Relaxed surfaces of ZrOsSi (Pnma)

Miller indices refer to the conventional cell with roughly a = 6.4 Å, b = 4.1 Å, c = 7.4 Å. A slab's termination, or an adsorbate's site, needn't be the most stable one. Unless it was free, the lattice is the bulk crystal's, which may come from another functional.

A (210) slab (12 Os, 12 Si and 12 Zr atoms), relaxed in r2SCAN:
36
Lattice="7.4117 0 0 0 10.3801 0 0 0 21.7134" pbc="T T F"
Si 0.886 0.449 7.519
Si 2.82 5.639 7.519
Zr 2.29 2.896 7.934
Zr 1.416 8.086 7.934
Os 0.582 5.102 8.29
Os 3.124 10.292 8.29
Os 7.01 2.168 8.602
Os 4.107 7.358 8.602
Zr 5.202 4.487 8.911
Zr 5.915 9.677 8.911
Si 4.616 1.713 9.055
Si 6.501 6.903 9.055
Si 0.82 3.593 10.102
Si 2.886 8.783 10.102
Zr 1.387 0.767 10.263
Zr 2.319 5.957 10.263
Os 3.194 2.988 10.66
Os 0.512 8.178 10.66
Os 4.218 0.204 11.054
Os 6.9 5.394 11.054
Zr 6.025 2.426 11.451
Zr 5.093 7.616 11.451
Si 4.526 4.789 11.611
Si 6.592 9.979 11.611
Si 2.796 1.479 12.658
Si 0.91 6.669 12.658
Zr 1.497 3.896 12.802
Zr 2.209 9.086 12.802
Os 0.402 1.024 13.112
Os 3.304 6.214 13.112
Os 4.288 3.281 13.423
Os 6.829 8.471 13.423
Zr 5.121 0.296 13.78
Zr 5.996 5.486 13.78
Si 6.526 2.743 14.195
Si 4.592 7.933 14.195

A (210) slab with H added as an adsorbate (1 H, 12 Os, 12 Si and 12 Zr atoms), relaxed in r2SCAN with the first 18 atoms held:
37
Lattice="7.4117 0 0 0 10.3801 0 0 0 21.7134" pbc="T T F"
Si 0.886 0.449 6.269
Si 2.82 5.639 6.269
Zr 2.29 2.896 6.684
Zr 1.416 8.086 6.684
Os 0.582 5.102 7.04
Os 3.124 10.292 7.04
Os 7.01 2.168 7.352
Os 4.107 7.358 7.352
Zr 5.202 4.487 7.661
Zr 5.915 9.677 7.661
Si 4.616 1.713 7.805
Si 6.501 6.903 7.805
Si 0.82 3.593 8.852
Si 2.886 8.783 8.852
Zr 1.387 0.767 9.013
Zr 2.319 5.957 9.013
Os 3.194 2.988 9.41
Os 0.512 8.178 9.41
Os 4.22 0.207 9.802
Os 6.895 5.399 9.803
Zr 6.024 2.404 10.181
Zr 5.1 7.62 10.181
Si 4.529 4.791 10.372
Si 6.593 9.978 10.367
Si 2.794 1.494 11.405
Si 0.919 6.666 11.409
Zr 1.418 3.864 11.545
Zr 2.216 9.085 11.536
Os 0.401 1.031 11.857
Os 3.3 6.2 11.927
Os 4.261 3.303 12.21
Os 6.839 8.464 12.172
Zr 5.114 0.337 12.525
Zr 6.024 5.512 12.533
H 3.049 4.603 12.834
Si 6.503 2.762 12.921
Si 4.586 7.951 12.91
